Relaxed crystal structures

La2O2(SO4) (C2/c), relaxed in r2SCAN:
{"group": "C2/c", "cell": {"a": 14.409, "b": 4.288, "c": 8.388, "beta": 107.05}, "sites": [["La", "8f", 0.1673, 0.4943, 0.0836], ["S", "4e", 0, 0.0578, 0.25], ["O", "8f", 0.2473, -0.0131, 0.1236], ["O", "8f", 0.999, 0.2612, 0.1059], ["O", "8f", 0.0888, 0.8655, 0.2931]]}

SO3 (P21/c), relaxed in r2SCAN:
{"group": "P2_1/c", "cell": {"a": 6.256, "b": 4.076, "c": 9.298, "beta": 110.02}, "sites": [["S", "4e", 0.1748, -0.0238, 0.294], ["O", "4e", -0.0041, 0.2268, 0.3298], ["O", "4e", 0.2765, 0.811, 0.4338], ["O", "4e", 0.2899, 0.1411, 0.209]]}

Y2O2(SO4) (C2/c), relaxed in r2SCAN:
{"group": "C2/c", "cell": {"a": 13.374, "b": 4.154, "c": 8.022, "beta": 108.01}, "sites": [["Y", "8f", 0.1718, 0.4909, 0.0847], ["S", "4e", 0, 0.0557, 0.25], ["O", "8f", 0.2453, 0.9807, 0.123], ["O", "8f", 0.9998, 0.2678, 0.1004], ["O", "8f", 0.095, 0.8557, 0.2986]]}
